Relaxed structures: Pd2InSb

In Pd2InSb, one Sb atom in 8 was replaced by Si, Ga or Bi. All runs used one cell of 32 atoms, in which the atoms and the lattice relaxed.

Pd2InSb (P-6m2), relaxed in r2SCAN (our DFT code):
{"group": "P-6m2", "cell": {"a": 4.104, "c": 5.545}, "sites": [["In", "1c", "1/3", "2/3", 0], ["Pd", "2g", 0, 0, 0.2534], ["Sb", "1f", "2/3", "1/3", 0.5]]}

Pd2InSb (P-6m2), relaxed in PBEsol (our DFT code):
{"group": "P-6m2", "cell": {"a": 4.084, "c": 5.485}, "sites": [["In", "1c", "1/3", "2/3", 0], ["Pd", "2g", 0, 0, 0.2532], ["Sb", "1f", "2/3", "1/3", 0.5]]}

Pd2InSb (P-6m2), relaxed in rMS-RPBEl (VASP):
{"group": "P-6m2", "cell": {"a": 4.108, "c": 5.507}, "sites": [["In", "1c", "1/3", "2/3", 0], ["Pd", "2g", 0, 0, 0.2542], ["Sb", "1f", "2/3", "1/3", 0.5]]}

Pd2InSb (P-6m2), relaxed in HSE06 (our DFT code):
{"group": "P-6m2", "cell": {"a": 4.091, "c": 5.551}, "sites": [["In", "1c", "1/3", "2/3", 0], ["Pd", "2g", 0, 0, 0.2547], ["Sb", "1f", "2/3", "1/3", 0.5]]}

Pd2InSb (P-6m2), relaxed in HSEsol (our DFT code):
{"group": "P-6m2", "cell": {"a": 4.052, "c": 5.488}, "sites": [["In", "1c", "1/3", "2/3", 0], ["Pd", "2g", 0, 0, 0.2545], ["Sb", "1f", "2/3", "1/3", 0.5]]}

Si substituting for Sb in Pd2InSb (P-6m2), 1 in 8, relaxed in r2SCAN (our DFT code):
{"group": "P-6m2", "cell": {"a": 8.133, "c": 11.124}, "sites": [["In", "2h", "1/3", "2/3", 0.2375], ["In", "6n", 0.335, 0.1675, 0.253], ["Pd", "2i", "2/3", "1/3", 0.1235], ["Pd", "2i", "2/3", "1/3", 0.3769], ["Pd", "6n", 0.1529, 0.3058, 0.1199], ["Pd", "6n", 0.1694, 0.3387, 0.3758], ["Sb", "1b", 0, 0, 0.5], ["Sb", "3j", 0.0031, 0.5016, 0], ["Sb", "3k", 0.5002, 0.0005, 0.5], ["Si", "1a", 0, 0, 0]]}

Si substituting for Sb in Pd2InSb (P-6m2), 1 in 8, relaxed in PBEsol (our DFT code):
{"group": "P-6m2", "cell": {"a": 8.089, "c": 11.011}, "sites": [["In", "2h", "1/3", "2/3", 0.2371], ["In", "6n", 0.3352, 0.1676, 0.2531], ["Pd", "2i", "2/3", "1/3", 0.1234], ["Pd", "2i", "2/3", "1/3", 0.377], ["Pd", "6n", 0.1532, 0.3064, 0.1202], ["Pd", "6n", 0.1694, 0.3389, 0.3758], ["Sb", "1b", 0, 0, 0.5], ["Sb", "3j", 0.0034, 0.5017, 0], ["Sb", "3k", 0.5001, 0.0002, 0.5], ["Si", "1a", 0, 0, 0]]}

Si substituting for Sb in Pd2InSb (P-6m2), 1 in 8, relaxed in rMS-RPBEl (VASP):
{"group": "P-6m2", "cell": {"a": 8.132, "c": 11.073}, "sites": [["In", "2h", "1/3", "2/3", 0.2375], ["In", "6n", 0.3353, 0.1677, 0.2537], ["Pd", "2i", "2/3", "1/3", 0.123], ["Pd", "2i", "2/3", "1/3", 0.3776], ["Pd", "6n", 0.1533, 0.3067, 0.1199], ["Pd", "6n", 0.1694, 0.3389, 0.3764], ["Sb", "1b", 0, 0, 0.5], ["Sb", "3j", 0.0031, 0.5016, 0], ["Sb", "3k", 0.5002, 0.0003, 0.5], ["Si", "1a", 0, 0, 0]]}

Si substituting for Sb in Pd2InSb (P-6m2), 1 in 8, relaxed in HSE06 (our DFT code):
{"group": "P-6m2", "cell": {"a": 8.099, "c": 11.157}, "sites": [["In", "2h", "1/3", "2/3", 0.2364], ["In", "6n", 0.3354, 0.1677, 0.2537], ["Pd", "2i", "2/3", "1/3", 0.1231], ["Pd", "2i", "2/3", "1/3", 0.3776], ["Pd", "6n", 0.1522, 0.3044, 0.1195], ["Pd", "6n", 0.1698, 0.3397, 0.3765], ["Sb", "1b", 0, 0, 0.5], ["Sb", "3j", 0.0037, 0.5019, 0], ["Sb", "3k", 0.5005, 0.001, 0.5], ["Si", "1a", 0, 0, 0]]}

Si substituting for Sb in Pd2InSb (P-6m2), 1 in 8, relaxed in HSEsol (our DFT code):
{"group": "P-6m2", "cell": {"a": 8.029, "c": 11.013}, "sites": [["In", "2h", "1/3", "2/3", 0.2373], ["In", "6n", 0.3352, 0.1676, 0.2533], ["Pd", "2i", "2/3", "1/3", 0.1232], ["Pd", "2i", "2/3", "1/3", 0.3774], ["Pd", "6n", 0.1533, 0.3065, 0.1199], ["Pd", "6n", 0.1696, 0.3392, 0.3763], ["Sb", "1b", 0, 0, 0.5], ["Sb", "3j", 0.0035, 0.5017, 0], ["Sb", "3k", 0.5003, 0.0007, 0.5], ["Si", "1a", 0, 0, 0]]}

Ga substituting for Sb in Pd2InSb (P-6m2), 1 in 8, relaxed in r2SCAN (our DFT code):
{"group": "P-6m2", "cell": {"a": 8.156, "c": 11.121}, "sites": [["Ga", "1a", 0, 0, 0], ["In", "2h", "1/3", "2/3", 0.2463], ["In", "6n", 0.3323, 0.1662, 0.25], ["Pd", "2i", "2/3", "1/3", 0.1236], ["Pd", "2i", "2/3", "1/3", 0.3764], ["Pd", "6n", 0.1623, 0.3246, 0.122], ["Pd", "6n", 0.1677, 0.3354, 0.3766], ["Sb", "1b", 0, 0, 0.5], ["Sb", "3j", 0.0013, 0.5006, 0], ["Sb", "3k", 0.5002, 0.0004, 0.5]]}

Ga substituting for Sb in Pd2InSb (P-6m2), 1 in 8, relaxed in PBEsol (our DFT code):
{"group": "P-6m2", "cell": {"a": 8.115, "c": 11.005}, "sites": [["Ga", "1a", 0, 0, 0], ["In", "2h", "1/3", "2/3", 0.2459], ["In", "6n", 0.3324, 0.1662, 0.2501], ["Pd", "2i", "2/3", "1/3", 0.1235], ["Pd", "2i", "2/3", "1/3", 0.3764], ["Pd", "6n", 0.1624, 0.3249, 0.1221], ["Pd", "6n", 0.1678, 0.3356, 0.3765], ["Sb", "1b", 0, 0, 0.5], ["Sb", "3j", 0.0013, 0.5006, 0], ["Sb", "3k", 0.5002, 0.0004, 0.5]]}

Ga substituting for Sb in Pd2InSb (P-6m2), 1 in 8, relaxed in rMS-RPBEl (VASP):
{"group": "P-6m2", "cell": {"a": 8.16, "c": 11.055}, "sites": [["Ga", "1a", 0, 0, 0], ["In", "2h", "1/3", "2/3", 0.2462], ["In", "6n", 0.3312, 0.1656, 0.25], ["Pd", "2i", "2/3", "1/3", 0.1232], ["Pd", "2i", "2/3", "1/3", 0.3767], ["Pd", "6n", 0.1634, 0.3269, 0.1217], ["Pd", "6n", 0.1679, 0.3357, 0.3772], ["Sb", "1b", 0, 0, 0.5], ["Sb", "3j", 0.0009, 0.5005, 0], ["Sb", "3k", 0.5003, 0.0007, 0.5]]}

Ga substituting for Sb in Pd2InSb (P-6m2), 1 in 8, relaxed in HSE06 (our DFT code):
{"group": "P-6m2", "cell": {"a": 8.125, "c": 11.162}, "sites": [["Ga", "1a", 0, 0, 0], ["In", "2h", "1/3", "2/3", 0.247], ["In", "6n", 0.3327, 0.1664, 0.2503], ["Pd", "2i", "2/3", "1/3", 0.123], ["Pd", "2i", "2/3", "1/3", 0.3771], ["Pd", "6n", 0.1628, 0.3255, 0.1218], ["Pd", "6n", 0.1676, 0.3353, 0.3774], ["Sb", "1b", 0, 0, 0.5], ["Sb", "3j", 0.0017, 0.5008, 0], ["Sb", "3k", 0.5002, 0.0004, 0.5]]}

Ga substituting for Sb in Pd2InSb (P-6m2), 1 in 8, relaxed in HSEsol (our DFT code):
{"group": "P-6m2", "cell": {"a": 8.047, "c": 11.031}, "sites": [["Ga", "1a", 0, 0, 0], ["In", "2h", "1/3", "2/3", 0.2466], ["In", "6n", 0.3326, 0.1663, 0.2503], ["Pd", "2i", "2/3", "1/3", 0.1231], ["Pd", "2i", "2/3", "1/3", 0.377], ["Pd", "6n", 0.1626, 0.3251, 0.1218], ["Pd", "6n", 0.1678, 0.3355, 0.3772], ["Sb", "1b", 0, 0, 0.5], ["Sb", "3j", 0.0018, 0.5009, 0], ["Sb", "3k", 0.5002, 0.0004, 0.5]]}

Bi substituting for Sb in Pd2InSb (P-6m2), 1 in 8, relaxed in r2SCAN (our DFT code):
{"group": "P-6m2", "cell": {"a": 8.232, "c": 11.095}, "sites": [["Bi", "1a", 0, 0, 0], ["In", "2h", "1/3", "2/3", 0.2582], ["In", "6n", 0.3328, 0.1664, 0.2489], ["Pd", "2i", "2/3", "1/3", 0.1234], ["Pd", "2i", "2/3", "1/3", 0.3765], ["Pd", "6n", 0.1653, 0.3305, 0.3771], ["Pd", "6n", 0.1724, 0.3449, 0.1248], ["Sb", "1b", 0, 0, 0.5], ["Sb", "3j", 0.5007, 0.0014, 0], ["Sb", "3k", 0.5, 0.0001, 0.5]]}

Bi substituting for Sb in Pd2InSb (P-6m2), 1 in 8, relaxed in PBEsol (our DFT code):
{"group": "P-6m2", "cell": {"a": 8.191, "c": 10.973}, "sites": [["Bi", "1a", 0, 0, 0], ["In", "2h", "1/3", "2/3", 0.2582], ["In", "6n", 0.3327, 0.1663, 0.2488], ["Pd", "2i", "2/3", "1/3", 0.1235], ["Pd", "2i", "2/3", "1/3", 0.3764], ["Pd", "6n", 0.1653, 0.3305, 0.377], ["Pd", "6n", 0.1724, 0.3449, 0.1248], ["Sb", "1b", 0, 0, 0.5], ["Sb", "3j", 0.5007, 0.0015, 0], ["Sb", "3k", 0.5001, 0.0002, 0.5]]}

Bi substituting for Sb in Pd2InSb (P-6m2), 1 in 8, relaxed in rMS-RPBEl (VASP):
{"group": "P-6m2", "cell": {"a": 8.238, "c": 11.026}, "sites": [["Bi", "1a", 0, 0, 0], ["In", "2h", "1/3", "2/3", 0.2589], ["In", "6n", 0.3328, 0.1664, 0.2483], ["Pd", "2i", "2/3", "1/3", 0.1229], ["Pd", "2i", "2/3", "1/3", 0.3769], ["Pd", "6n", 0.1651, 0.3302, 0.3774], ["Pd", "6n", 0.1728, 0.3456, 0.1244], ["Sb", "1b", 0, 0, 0.5], ["Sb", "3j", 0.5007, 0.0014, 0], ["Sb", "3k", 0.5001, 0.0001, 0.5]]}

Bi substituting for Sb in Pd2InSb (P-6m2), 1 in 8, relaxed in HSE06 (our DFT code):
{"group": "P-6m2", "cell": {"a": 8.207, "c": 11.103}, "sites": [["Bi", "1a", 0, 0, 0], ["In", "2h", "1/3", "2/3", 0.259], ["In", "6n", 0.3327, 0.1664, 0.2488], ["Pd", "2i", "2/3", "1/3", 0.1227], ["Pd", "2i", "2/3", "1/3", 0.3772], ["Pd", "6n", 0.1651, 0.3302, 0.3777], ["Pd", "6n", 0.1728, 0.3455, 0.1242], ["Sb", "1b", 0, 0, 0.5], ["Sb", "3j", 0.5009, 0.0017, 0], ["Sb", "3k", 0.0001, 0.5, 0.5]]}

Bi substituting for Sb in Pd2InSb (P-6m2), 1 in 8, relaxed in HSEsol (our DFT code):
{"group": "P-6m2", "cell": {"a": 8.128, "c": 10.975}, "sites": [["Bi", "1a", 0, 0, 0], ["In", "2h", "1/3", "2/3", 0.2583], ["In", "6n", 0.3328, 0.1664, 0.2489], ["Pd", "2i", "2/3", "1/3", 0.1229], ["Pd", "2i", "2/3", "1/3", 0.377], ["Pd", "6n", 0.1652, 0.3305, 0.3775], ["Pd", "6n", 0.1725, 0.3449, 0.1243], ["Sb", "1b", 0, 0, 0.5], ["Sb", "3j", 0.5008, 0.0016, 0], ["Sb", "3k", 0.5, 0, 0.5]]}
